Relaxed structures from a DFT study of an adlayer of PF3 on Co(0001)

They can include metastable forms and reference structures, such as a clean host or a free molecule. Learned potentials proposed many of the starting structures, and made any amorphous part.

A slab (Co64F3P, net moment 103.3 μB), relaxed in rev-vdW-DF2 with the first 32 atoms held:
68
Lattice="9.913 0 0 -4.9565 8.5849 0 0 0 22.5" pbc="T T F"
Co 0 1.431 6
Co 2.478 1.431 6
Co 4.957 1.431 6
Co 7.435 1.431 6
Co -1.239 3.577 6
Co 1.239 3.577 6
Co 3.717 3.577 6
Co 6.196 3.577 6
Co -2.478 5.723 6
Co 0 5.723 6
Co 2.478 5.723 6
Co 4.957 5.723 6
Co -3.717 7.87 6
Co -1.239 7.87 6
Co 1.239 7.87 6
Co 3.717 7.87 6
Co 1.239 0.715 8.001
Co 3.717 0.715 8.001
Co 6.196 0.715 8.001
Co 8.674 0.715 8.001
Co 0 2.862 8.001
Co 2.478 2.862 8.001
Co 4.957 2.862 8.001
Co 7.435 2.862 8.001
Co -1.239 5.008 8.001
Co 1.239 5.008 8.001
Co 3.717 5.008 8.001
Co 6.196 5.008 8.001
Co -2.478 7.154 8.001
Co 0 7.154 8.001
Co 2.478 7.154 8.001
Co 4.957 7.154 8.001
Co 0.008 1.437 10.043
Co 2.488 1.425 10.035
Co 4.965 1.425 10.037
Co 7.442 1.426 10.036
Co -1.223 3.567 10.043
Co 1.238 3.567 10.043
Co 3.724 3.572 10.04
Co 6.205 3.573 10.041
Co -2.47 5.717 10.041
Co 0.008 5.72 10.036
Co 2.484 5.718 10.041
Co 4.964 5.719 10.042
Co -3.71 7.866 10.04
Co -1.231 7.865 10.037
Co 1.247 7.865 10.038
Co 3.725 7.867 10.04
Co 1.251 0.704 11.974
Co 3.725 0.711 11.977
Co 6.199 0.712 11.976
Co 8.673 0.705 11.975
Co 2.494 2.857 11.974
Co 4.961 2.856 11.979
Co 7.429 2.858 11.975
Co -1.238 5.014 11.974
Co 1.248 5.014 11.975
Co 3.723 5.005 11.98
Co 6.199 5.006 11.981
Co -2.471 7.152 11.979
Co 0.005 7.153 11.976
Co 2.482 7.152 11.979
Co 4.961 7.15 11.98
Co 0.004 2.859 12.085
P 0.007 2.85 14.145
F 0.073 1.479 14.94
F -1.212 3.474 14.947
F 1.158 3.588 14.948

A slab (Co64F3P, net moment 103.4 μB), relaxed in rev-vdW-DF2 with the first 32 atoms held:
68
Lattice="9.913 0 0 -4.9565 8.5849 0 0 0 22.5" pbc="T T F"
Co 0 1.431 6
Co 2.478 1.431 6
Co 4.957 1.431 6
Co 7.435 1.431 6
Co -1.239 3.577 6
Co 1.239 3.577 6
Co 3.717 3.577 6
Co 6.196 3.577 6
Co -2.478 5.723 6
Co 0 5.723 6
Co 2.478 5.723 6
Co 4.957 5.723 6
Co -3.717 7.87 6
Co -1.239 7.87 6
Co 1.239 7.87 6
Co 3.717 7.87 6
Co 1.239 0.715 8.001
Co 3.717 0.715 8.001
Co 6.196 0.715 8.001
Co 8.674 0.715 8.001
Co 0 2.862 8.001
Co 2.478 2.862 8.001
Co 4.957 2.862 8.001
Co 7.435 2.862 8.001
Co -1.239 5.008 8.001
Co 1.239 5.008 8.001
Co 3.717 5.008 8.001
Co 6.196 5.008 8.001
Co -2.478 7.154 8.001
Co 0 7.154 8.001
Co 2.478 7.154 8.001
Co 4.957 7.154 8.001
Co 0.017 1.422 10.045
Co 2.477 1.421 10.045
Co 4.963 1.427 10.041
Co 7.445 1.428 10.042
Co -1.231 3.572 10.042
Co 1.247 3.574 10.035
Co 3.724 3.572 10.041
Co 6.203 3.574 10.042
Co -2.471 5.721 10.041
Co 0.008 5.72 10.037
Co 2.486 5.72 10.037
Co 4.964 5.722 10.042
Co -3.71 7.877 10.045
Co -1.23 7.865 10.035
Co 1.247 7.865 10.037
Co 3.724 7.866 10.036
Co 3.733 0.714 11.975
Co 6.203 0.711 11.98
Co 8.669 0.715 11.975
Co -0.001 2.869 11.975
Co 2.489 2.868 11.975
Co 4.963 2.861 11.982
Co 7.438 2.86 11.983
Co -1.233 5.009 11.98
Co 1.244 5.007 11.974
Co 3.72 5.005 11.979
Co 6.201 5.004 11.982
Co -2.468 7.144 11.975
Co 4.957 7.143 11.976
Co 0.006 7.151 11.975
Co 2.483 7.152 11.974
Co 1.244 0.714 12.091
P 1.245 0.719 14.153
F 0.749 1.998 14.95
F 2.599 0.511 14.954
F -4.568 8.239 14.958

A slab (Co64F3P, net moment 103.3 μB), relaxed in rev-vdW-DF2 with the first 32 atoms held:
68
Lattice="9.913 0 0 -4.9565 8.5849 0 0 0 22.5" pbc="T T F"
Co 0 1.431 6
Co 2.478 1.431 6
Co 4.957 1.431 6
Co 7.435 1.431 6
Co -1.239 3.577 6
Co 1.239 3.577 6
Co 3.717 3.577 6
Co 6.196 3.577 6
Co -2.478 5.723 6
Co 0 5.723 6
Co 2.478 5.723 6
Co 4.957 5.723 6
Co -3.717 7.87 6
Co -1.239 7.87 6
Co 1.239 7.87 6
Co 3.717 7.87 6
Co 1.239 0.715 8.001
Co 3.717 0.715 8.001
Co 6.196 0.715 8.001
Co 8.674 0.715 8.001
Co 0 2.862 8.001
Co 2.478 2.862 8.001
Co 4.957 2.862 8.001
Co 7.435 2.862 8.001
Co -1.239 5.008 8.001
Co 1.239 5.008 8.001
Co 3.717 5.008 8.001
Co 6.196 5.008 8.001
Co -2.478 7.154 8.001
Co 0 7.154 8.001
Co 2.478 7.154 8.001
Co 4.957 7.154 8.001
Co 0.017 1.422 10.044
Co 2.478 1.421 10.043
Co 4.963 1.426 10.041
Co 7.445 1.427 10.042
Co -1.231 3.571 10.043
Co 1.247 3.573 10.036
Co 3.724 3.572 10.041
Co 6.203 3.573 10.042
Co -2.471 5.72 10.04
Co 0.008 5.719 10.037
Co 2.486 5.719 10.037
Co 4.964 5.721 10.042
Co -3.709 7.875 10.043
Co -1.229 7.864 10.034
Co 1.247 7.865 10.037
Co 3.725 7.865 10.035
Co 3.733 0.713 11.975
Co 6.202 0.711 11.98
Co 8.669 0.713 11.974
Co -0.002 2.868 11.975
Co 2.488 2.866 11.975
Co 4.963 2.86 11.982
Co 7.438 2.859 11.984
Co -1.233 5.008 11.98
Co 1.244 5.006 11.975
Co 3.719 5.004 11.98
Co 6.201 5.003 11.982
Co -2.468 7.143 11.974
Co 4.957 7.142 11.975
Co 0.006 7.15 11.975
Co 2.483 7.151 11.974
Co 1.243 0.712 12.085
P 1.241 0.709 14.144
F 2.597 0.525 14.947
F 0.718 1.975 14.943
F -4.553 8.207 14.942

A slab (Co64F3P, net moment 103.3 μB), relaxed in rev-vdW-DF2 with the first 32 atoms held:
68
Lattice="9.913 0 0 -4.9565 8.5849 0 0 0 22.5" pbc="T T F"
Co 0 1.431 6
Co 2.478 1.431 6
Co 4.957 1.431 6
Co 7.435 1.431 6
Co -1.239 3.577 6
Co 1.239 3.577 6
Co 3.717 3.577 6
Co 6.196 3.577 6
Co -2.478 5.723 6
Co 0 5.723 6
Co 2.478 5.723 6
Co 4.957 5.723 6
Co -3.717 7.87 6
Co -1.239 7.87 6
Co 1.239 7.87 6
Co 3.717 7.87 6
Co 1.239 0.715 8.001
Co 3.717 0.715 8.001
Co 6.196 0.715 8.001
Co 8.674 0.715 8.001
Co 0 2.862 8.001
Co 2.478 2.862 8.001
Co 4.957 2.862 8.001
Co 7.435 2.862 8.001
Co -1.239 5.008 8.001
Co 1.239 5.008 8.001
Co 3.717 5.008 8.001
Co 6.196 5.008 8.001
Co -2.478 7.154 8.001
Co 0 7.154 8.001
Co 2.478 7.154 8.001
Co 4.957 7.154 8.001
Co 0.007 1.427 10.04
Co 2.487 1.426 10.037
Co 4.964 1.426 10.037
Co 7.442 1.428 10.042
Co -1.231 3.583 10.043
Co 1.249 3.571 10.034
Co 3.726 3.572 10.037
Co 6.203 3.572 10.036
Co -2.462 5.714 10.044
Co -0.001 5.713 10.043
Co 2.485 5.718 10.041
Co 4.966 5.72 10.042
Co -3.709 7.863 10.043
Co -1.231 7.866 10.036
Co 1.246 7.864 10.041
Co 3.725 7.865 10.042
Co 1.245 0.716 11.98
Co 3.723 0.713 11.975
Co 6.198 0.712 11.98
Co 8.679 0.711 11.982
Co 0.011 2.85 11.974
Co 7.436 2.85 11.976
Co 2.485 2.858 11.975
Co 4.961 2.858 11.975
Co 1.256 5.005 11.975
Co 3.725 5.003 11.98
Co 6.191 5.005 11.974
Co -2.48 7.16 11.976
Co 0.01 7.159 11.975
Co 2.485 7.153 11.982
Co 4.96 7.152 11.983
Co -1.234 5.005 12.085
P -1.225 5.001 14.145
F -2.012 3.881 14.946
F 0.142 4.875 14.939
F -1.797 6.244 14.948

A slab (Co64F6P2, net moment 102.7 μB), relaxed in rev-vdW-DF2 with the first 32 atoms held:
72
Lattice="9.913 0 0 -4.9565 8.5849 0 0 0 22.5" pbc="T T F"
Co 0 1.431 6
Co 2.478 1.431 6
Co 4.957 1.431 6
Co 7.435 1.431 6
Co -1.239 3.577 6
Co 1.239 3.577 6
Co 3.717 3.577 6
Co 6.196 3.577 6
Co -2.478 5.723 6
Co 0 5.723 6
Co 2.478 5.723 6
Co 4.957 5.723 6
Co -3.717 7.87 6
Co -1.239 7.87 6
Co 1.239 7.87 6
Co 3.717 7.87 6
Co 1.239 0.715 8.001
Co 3.717 0.715 8.001
Co 6.196 0.715 8.001
Co 8.674 0.715 8.001
Co 0 2.862 8.001
Co 2.478 2.862 8.001
Co 4.957 2.862 8.001
Co 7.435 2.862 8.001
Co -1.239 5.008 8.001
Co 1.239 5.008 8.001
Co 3.717 5.008 8.001
Co 6.196 5.008 8.001
Co -2.478 7.154 8.001
Co 0 7.154 8.001
Co 2.478 7.154 8.001
Co 4.957 7.154 8.001
Co 0.008 1.427 10.037
Co 2.491 1.422 10.038
Co 4.954 1.424 10.045
Co 7.439 1.426 10.04
Co -1.232 3.572 10.036
Co 1.246 3.57 10.037
Co 3.722 3.573 10.03
Co 6.199 3.579 10.043
Co -2.481 5.716 10.045
Co 0.004 5.719 10.04
Co 2.486 5.719 10.037
Co 4.969 5.715 10.038
Co -3.713 7.865 10.03
Co -1.236 7.872 10.043
Co 1.246 7.864 10.036
Co 3.725 7.863 10.037
Co 1.232 0.713 11.966
Co 6.21 0.709 11.975
Co 8.68 0.712 11.976
Co 0.004 2.857 11.974
Co 2.475 2.865 11.968
Co 4.96 2.856 11.967
Co 7.446 2.851 11.972
Co -1.225 5.002 11.974
Co 1.246 5.005 11.976
Co 3.711 5.005 11.966
Co -2.475 7.148 11.967
Co 0.011 7.143 11.972
Co 2.482 7.15 11.974
Co 4.953 7.158 11.968
Co 3.718 0.709 12.076
Co 6.196 5.002 12.076
P 3.702 0.678 14.136
P 6.182 4.978 14.137
F 5.063 0.671 14.947
F 2.993 1.841 14.947
F 5.495 3.776 14.914
F -2.368 4.968 14.945
F 5.481 6.148 14.943
F -1.938 8.054 14.908

A slab (Co64F6P2, net moment 102.8 μB), relaxed in rev-vdW-DF2 with the first 32 atoms held:
72
Lattice="9.913 0 0 -4.9565 8.5849 0 0 0 22.5" pbc="T T F"
Co 0 1.431 6
Co 2.478 1.431 6
Co 4.957 1.431 6
Co 7.435 1.431 6
Co -1.239 3.577 6
Co 1.239 3.577 6
Co 3.717 3.577 6
Co 6.196 3.577 6
Co -2.478 5.723 6
Co 0 5.723 6
Co 2.478 5.723 6
Co 4.957 5.723 6
Co -3.717 7.87 6
Co -1.239 7.87 6
Co 1.239 7.87 6
Co 3.717 7.87 6
Co 1.239 0.715 8.001
Co 3.717 0.715 8.001
Co 6.196 0.715 8.001
Co 8.674 0.715 8.001
Co 0 2.862 8.001
Co 2.478 2.862 8.001
Co 4.957 2.862 8.001
Co 7.435 2.862 8.001
Co -1.239 5.008 8.001
Co 1.239 5.008 8.001
Co 3.717 5.008 8.001
Co 6.196 5.008 8.001
Co -2.478 7.154 8.001
Co 0 7.154 8.001
Co 2.478 7.154 8.001
Co 4.957 7.154 8.001
Co -0.003 1.423 10.038
Co 2.482 1.427 10.037
Co 4.963 1.43 10.042
Co 7.446 1.425 10.043
Co -1.232 3.573 10.029
Co 1.242 3.572 10.036
Co 3.721 3.573 10.037
Co 6.202 3.58 10.047
Co -2.481 5.715 10.038
Co 0.003 5.719 10.037
Co 2.484 5.723 10.042
Co 4.968 5.718 10.043
Co -3.711 7.866 10.029
Co -1.236 7.865 10.036
Co 1.242 7.866 10.037
Co 3.723 7.873 10.047
Co 1.252 0.714 11.967
Co 3.719 0.711 11.977
Co 6.188 0.711 11.973
Co 0.008 2.866 11.967
Co 2.48 2.86 11.973
Co 4.952 2.852 11.977
Co 7.436 2.86 11.968
Co -1.227 5.007 11.967
Co 1.24 5.003 11.977
Co 3.709 5.003 11.973
Co 2.474 7.145 11.977
Co -2.471 7.159 11.967
Co 0.002 7.153 11.973
Co 4.957 7.152 11.968
Co 8.675 0.716 12.077
Co 6.197 5.008 12.076
P 8.674 0.737 14.138
P 6.186 5.024 14.138
F 0.128 0.726 14.94
F 8.006 1.947 14.918
F 5.52 3.831 14.941
F -2.365 5.069 14.945
F 5.463 6.202 14.917
F 3.005 8.161 14.947

A slab (Co64F6P2, net moment 102.7 μB), relaxed in rev-vdW-DF2 with the first 32 atoms held:
72
Lattice="9.913 0 0 -4.9565 8.5849 0 0 0 22.5" pbc="T T F"
Co 0 1.431 6
Co 2.478 1.431 6
Co 4.957 1.431 6
Co 7.435 1.431 6
Co -1.239 3.577 6
Co 1.239 3.577 6
Co 3.717 3.577 6
Co 6.196 3.577 6
Co -2.478 5.723 6
Co 0 5.723 6
Co 2.478 5.723 6
Co 4.957 5.723 6
Co -3.717 7.87 6
Co -1.239 7.87 6
Co 1.239 7.87 6
Co 3.717 7.87 6
Co 1.239 0.715 8.001
Co 3.717 0.715 8.001
Co 6.196 0.715 8.001
Co 8.674 0.715 8.001
Co 0 2.862 8.001
Co 2.478 2.862 8.001
Co 4.957 2.862 8.001
Co 7.435 2.862 8.001
Co -1.239 5.008 8.001
Co 1.239 5.008 8.001
Co 3.717 5.008 8.001
Co 6.196 5.008 8.001
Co -2.478 7.154 8.001
Co 0 7.154 8.001
Co 2.478 7.154 8.001
Co 4.957 7.154 8.001
Co 0.005 1.436 10.041
Co 2.486 1.426 10.035
Co 4.962 1.429 10.03
Co 7.438 1.427 10.035
Co -1.225 3.571 10.047
Co 1.235 3.571 10.044
Co 3.722 3.575 10.035
Co 6.204 3.574 10.039
Co -2.473 5.717 10.035
Co 0.005 5.732 10.039
Co 2.483 5.718 10.035
Co 4.961 5.72 10.037
Co -3.71 7.868 10.04
Co -1.225 7.863 10.038
Co 1.235 7.861 10.041
Co 3.721 7.868 10.039
Co 1.246 0.704 11.973
Co 3.715 0.724 11.966
Co 6.203 0.723 11.966
Co 8.671 0.707 11.971
Co 2.493 2.863 11.971
Co 4.958 2.86 11.97
Co 7.426 2.861 11.976
Co -1.244 5.005 11.968
Co 1.251 5.007 11.966
Co 3.722 5.007 11.973
Co 6.197 5.008 11.974
Co 4.959 7.149 11.976
Co -2.484 7.152 11.969
Co 2.489 7.156 11.972
Co 0.006 2.855 12.082
Co -0.001 7.161 12.079
P 0.057 2.768 14.141
P -0.04 7.232 14.138
F 0.563 1.46 14.885
F -0.523 8.544 14.889
F -1.276 2.959 14.975
F 0.946 3.8 14.954
F -0.942 6.21 14.95
F 1.293 7.018 14.967

A slab (Co64F9P3, net moment 102.3 μB), relaxed in rev-vdW-DF2 with the first 32 atoms held:
76
Lattice="9.913 0 0 -4.9565 8.5849 0 0 0 22.5" pbc="T T F"
Co 0 1.431 6
Co 2.478 1.431 6
Co 4.957 1.431 6
Co 7.435 1.431 6
Co -1.239 3.577 6
Co 1.239 3.577 6
Co 3.717 3.577 6
Co 6.196 3.577 6
Co -2.478 5.723 6
Co 0 5.723 6
Co 2.478 5.723 6
Co 4.957 5.723 6
Co -3.717 7.87 6
Co -1.239 7.87 6
Co 1.239 7.87 6
Co 3.717 7.87 6
Co 1.239 0.715 8.001
Co 3.717 0.715 8.001
Co 6.196 0.715 8.001
Co 8.674 0.715 8.001
Co 0 2.862 8.001
Co 2.478 2.862 8.001
Co 4.957 2.862 8.001
Co 7.435 2.862 8.001
Co -1.239 5.008 8.001
Co 1.239 5.008 8.001
Co 3.717 5.008 8.001
Co 6.196 5.008 8.001
Co -2.478 7.154 8.001
Co 0 7.154 8.001
Co 2.478 7.154 8.001
Co 4.957 7.154 8.001
Co 0.003 1.429 10.031
Co 2.479 1.426 10.038
Co 4.956 1.429 10.031
Co 7.436 1.433 10.046
Co -1.245 3.573 10.04
Co 1.239 3.575 10.037
Co 3.72 3.578 10.038
Co 6.203 3.573 10.038
Co -2.476 5.721 10.023
Co -0.001 5.728 10.038
Co 2.48 5.72 10.031
Co 4.96 5.727 10.04
Co -3.72 7.863 10.039
Co -1.233 7.863 10.04
Co 1.236 7.866 10.046
Co 3.723 7.865 10.045
Co 1.241 0.721 11.968
Co 3.71 0.723 11.968
Co 6.192 0.714 11.969
Co 8.674 0.716 11.968
Co 0.009 2.86 11.967
Co 2.477 2.86 11.974
Co 4.946 2.859 11.965
Co -1.238 5.005 11.961
Co 1.244 4.999 11.964
Co 3.712 4.998 11.97
Co 6.193 5.005 11.96
Co -2.48 7.155 11.96
Co 2.477 7.151 11.968
Co 7.431 2.861 12.071
Co -0.002 7.151 12.071
Co 4.955 7.154 12.069
P 7.416 2.864 14.133
P -0.011 7.144 14.134
P 4.947 7.157 14.132
F 6.72 1.679 14.925
F -1.137 2.867 14.943
F 6.715 4.05 14.919
F -0.693 5.949 14.923
F 4.262 5.973 14.93
F 1.356 7.142 14.935
F -3.599 7.168 14.934
F -0.705 8.324 14.929
F 4.255 8.348 14.919

A slab (Co64F9P3, net moment 102.3 μB), relaxed in rev-vdW-DF2 with the first 32 atoms held:
76
Lattice="9.913 0 0 -4.9565 8.5849 0 0 0 22.5" pbc="T T F"
Co 0 1.431 6
Co 2.478 1.431 6
Co 4.957 1.431 6
Co 7.435 1.431 6
Co -1.239 3.577 6
Co 1.239 3.577 6
Co 3.717 3.577 6
Co 6.196 3.577 6
Co -2.478 5.723 6
Co 0 5.723 6
Co 2.478 5.723 6
Co 4.957 5.723 6
Co -3.717 7.87 6
Co -1.239 7.87 6
Co 1.239 7.87 6
Co 3.717 7.87 6
Co 1.239 0.715 8.001
Co 3.717 0.715 8.001
Co 6.196 0.715 8.001
Co 8.674 0.715 8.001
Co 0 2.862 8.001
Co 2.478 2.862 8.001
Co 4.957 2.862 8.001
Co 7.435 2.862 8.001
Co -1.239 5.008 8.001
Co 1.239 5.008 8.001
Co 3.717 5.008 8.001
Co 6.196 5.008 8.001
Co -2.478 7.154 8.001
Co 0 7.154 8.001
Co 2.478 7.154 8.001
Co 4.957 7.154 8.001
Co 0.001 1.43 10.031
Co 2.481 1.434 10.046
Co 4.961 1.43 10.031
Co 7.438 1.426 10.038
Co -1.234 3.578 10.038
Co 1.248 3.573 10.038
Co 3.713 3.574 10.039
Co 6.197 3.575 10.036
Co -2.475 5.72 10.031
Co 0.005 5.727 10.04
Co 2.482 5.721 10.023
Co 4.957 5.729 10.038
Co -3.719 7.867 10.046
Co -1.232 7.865 10.045
Co 1.238 7.864 10.039
Co 3.725 7.863 10.04
Co 1.238 0.716 11.969
Co 3.72 0.716 11.968
Co 6.2 0.722 11.967
Co 8.67 0.724 11.968
Co -0.008 2.86 11.965
Co 4.968 2.861 11.967
Co 7.436 2.861 11.974
Co -1.242 4.999 11.97
Co 1.239 5.006 11.96
Co 3.721 5.006 11.96
Co 6.203 5 11.964
Co -2.476 7.152 11.968
Co 2.48 7.155 11.96
Co 2.477 2.862 12.071
Co 0.002 7.155 12.069
Co 4.957 7.152 12.071
P 2.476 2.864 14.134
P 4.968 7.143 14.134
P 0.014 7.161 14.132
F 1.784 1.68 14.929
F 3.842 2.864 14.934
F 1.784 4.051 14.925
F 4.295 5.948 14.929
F -0.666 5.981 14.939
F -3.569 7.141 14.922
F 1.39 7.169 14.92
F 4.283 8.323 14.938
F -0.665 8.356 14.924

A slab (Co64F9P3, net moment 102.3 μB), relaxed in rev-vdW-DF2 with the first 32 atoms held:
76
Lattice="9.913 0 0 -4.9565 8.5849 0 0 0 22.5" pbc="T T F"
Co 0 1.431 6
Co 2.478 1.431 6
Co 4.957 1.431 6
Co 7.435 1.431 6
Co -1.239 3.577 6
Co 1.239 3.577 6
Co 3.717 3.577 6
Co 6.196 3.577 6
Co -2.478 5.723 6
Co 0 5.723 6
Co 2.478 5.723 6
Co 4.957 5.723 6
Co -3.717 7.87 6
Co -1.239 7.87 6
Co 1.239 7.87 6
Co 3.717 7.87 6
Co 1.239 0.715 8.001
Co 3.717 0.715 8.001
Co 6.196 0.715 8.001
Co 8.674 0.715 8.001
Co 0 2.862 8.001
Co 2.478 2.862 8.001
Co 4.957 2.862 8.001
Co 7.435 2.862 8.001
Co -1.239 5.008 8.001
Co 1.239 5.008 8.001
Co 3.717 5.008 8.001
Co 6.196 5.008 8.001
Co -2.478 7.154 8.001
Co 0 7.154 8.001
Co 2.478 7.154 8.001
Co 4.957 7.154 8.001
Co 0.003 1.428 10.031
Co 2.483 1.435 10.04
Co 4.96 1.429 10.023
Co 7.436 1.436 10.038
Co -1.241 3.574 10.046
Co 1.246 3.573 10.045
Co 3.716 3.571 10.039
Co 6.203 3.571 10.04
Co -2.477 5.723 10.031
Co 0.003 5.726 10.046
Co 2.482 5.722 10.031
Co 4.959 5.719 10.038
Co -3.713 7.871 10.038
Co -1.23 7.866 10.038
Co 1.235 7.867 10.039
Co 3.719 7.868 10.037
Co 1.236 0.707 11.97
Co 3.717 0.714 11.96
Co 6.199 0.714 11.96
Co 8.681 0.708 11.964
Co 0.002 2.859 11.968
Co 4.958 2.863 11.96
Co -1.24 5.008 11.969
Co 1.241 5.009 11.968
Co 3.722 5.014 11.967
Co 6.191 5.016 11.968
Co -2.486 7.153 11.965
Co 2.49 7.153 11.967
Co 4.958 7.154 11.974
Co 2.48 2.862 12.07
Co 7.436 2.86 12.071
Co -0.001 7.154 12.071
P 7.443 2.848 14.134
P 2.491 2.87 14.132
P -0.002 7.154 14.134
F 1.814 1.688 14.94
F 6.758 1.657 14.926
F -1.095 2.831 14.923
F 3.867 2.883 14.92
F 6.768 4.032 14.938
F 1.807 4.062 14.923
F -0.688 5.965 14.928
F 1.364 7.162 14.934
F -0.702 8.337 14.926

A slab (Co64F12P4, net moment 101.8 μB), relaxed in rev-vdW-DF2 with the first 32 atoms held:
80
Lattice="9.913 0 0 -4.9565 8.5849 0 0 0 22.5" pbc="T T F"
Co 0 1.431 6
Co 2.478 1.431 6
Co 4.957 1.431 6
Co 7.435 1.431 6
Co -1.239 3.577 6
Co 1.239 3.577 6
Co 3.717 3.577 6
Co 6.196 3.577 6
Co -2.478 5.723 6
Co 0 5.723 6
Co 2.478 5.723 6
Co 4.957 5.723 6
Co -3.717 7.87 6
Co -1.239 7.87 6
Co 1.239 7.87 6
Co 3.717 7.87 6
Co 1.239 0.715 8.001
Co 3.717 0.715 8.001
Co 6.196 0.715 8.001
Co 8.674 0.715 8.001
Co 0 2.862 8.001
Co 2.478 2.862 8.001
Co 4.957 2.862 8.001
Co 7.435 2.862 8.001
Co -1.239 5.008 8.001
Co 1.239 5.008 8.001
Co 3.717 5.008 8.001
Co 6.196 5.008 8.001
Co -2.478 7.154 8.001
Co 0 7.154 8.001
Co 2.478 7.154 8.001
Co 4.957 7.154 8.001
Co 0 1.43 10.025
Co 2.478 1.434 10.041
Co 4.957 1.43 10.025
Co 7.435 1.434 10.041
Co -1.243 3.576 10.041
Co 1.243 3.574 10.041
Co 3.713 3.576 10.041
Co 6.199 3.574 10.041
Co -2.478 5.723 10.025
Co 0 5.727 10.041
Co 2.478 5.723 10.025
Co 4.957 5.727 10.041
Co -3.721 7.868 10.041
Co -1.235 7.866 10.041
Co 1.235 7.868 10.041
Co 3.721 7.866 10.041
Co 1.238 0.715 11.962
Co 3.717 0.716 11.961
Co 6.195 0.715 11.962
Co 8.673 0.716 11.961
Co -0.001 2.861 11.961
Co 4.956 2.861 11.961
Co -1.24 5.008 11.962
Co 1.239 5.008 11.961
Co 3.717 5.008 11.962
Co 6.195 5.008 11.961
Co -2.479 7.154 11.961
Co 2.477 7.153 11.961
Co 2.476 2.862 12.066
Co 7.433 2.862 12.066
Co -0.002 7.154 12.066
Co 4.955 7.154 12.066
P 2.474 2.865 14.131
P 7.433 2.863 14.131
P -0.002 7.154 14.131
P 4.951 7.156 14.131
F 1.786 1.68 14.927
F 6.751 1.675 14.926
F -1.11 2.87 14.925
F 3.843 2.866 14.926
F 6.741 4.049 14.921
F 1.786 4.055 14.919
F -0.685 5.967 14.926
F 4.263 5.971 14.926
F -3.592 7.155 14.927
F 1.369 7.158 14.925
F -0.691 8.341 14.922
F 4.265 8.345 14.92

A slab (Co64F12P4, net moment 101.8 μB), relaxed in rev-vdW-DF2 with the first 32 atoms held:
80
Lattice="9.913 0 0 -4.9565 8.5849 0 0 0 22.5" pbc="T T F"
Co 0 1.431 6
Co 2.478 1.431 6
Co 4.957 1.431 6
Co 7.435 1.431 6
Co -1.239 3.577 6
Co 1.239 3.577 6
Co 3.717 3.577 6
Co 6.196 3.577 6
Co -2.478 5.723 6
Co 0 5.723 6
Co 2.478 5.723 6
Co 4.957 5.723 6
Co -3.717 7.87 6
Co -1.239 7.87 6
Co 1.239 7.87 6
Co 3.717 7.87 6
Co 1.239 0.715 8.001
Co 3.717 0.715 8.001
Co 6.196 0.715 8.001
Co 8.674 0.715 8.001
Co 0 2.862 8.001
Co 2.478 2.862 8.001
Co 4.957 2.862 8.001
Co 7.435 2.862 8.001
Co -1.239 5.008 8.001
Co 1.239 5.008 8.001
Co 3.717 5.008 8.001
Co 6.196 5.008 8.001
Co -2.478 7.154 8.001
Co 0 7.154 8.001
Co 2.478 7.154 8.001
Co 4.957 7.154 8.001
Co 0 1.43 10.025
Co 2.479 1.435 10.041
Co 4.957 1.43 10.025
Co 7.435 1.434 10.041
Co -1.243 3.576 10.041
Co 1.243 3.574 10.04
Co 3.714 3.576 10.041
Co 6.2 3.574 10.04
Co -2.478 5.723 10.025
Co 0 5.727 10.041
Co 2.479 5.723 10.025
Co 4.957 5.727 10.041
Co -3.721 7.868 10.041
Co -1.235 7.866 10.04
Co 1.235 7.868 10.041
Co 3.722 7.866 10.04
Co 1.239 0.715 11.961
Co 3.718 0.716 11.96
Co 6.196 0.715 11.961
Co 8.674 0.716 11.96
Co 0 2.861 11.96
Co 4.957 2.861 11.96
Co -1.239 5.008 11.961
Co 1.239 5.008 11.96
Co 3.717 5.008 11.961
Co 6.196 5.008 11.96
Co -2.478 7.153 11.96
Co 2.478 7.154 11.96
Co 2.477 2.862 12.066
Co 7.434 2.862 12.066
Co -0.001 7.154 12.066
Co 4.956 7.154 12.066
P 2.485 2.864 14.13
P 7.44 2.861 14.13
P 0.003 7.155 14.13
P 4.961 7.155 14.13
F 1.805 1.677 14.929
F 6.759 1.673 14.927
F -1.099 2.863 14.92
F 3.859 2.868 14.919
F 6.754 4.048 14.924
F 1.798 4.051 14.923
F -0.677 5.967 14.927
F 4.273 5.972 14.928
F -3.579 7.15 14.921
F 1.376 7.159 14.922
F -0.686 8.341 14.923
F 4.281 8.346 14.923
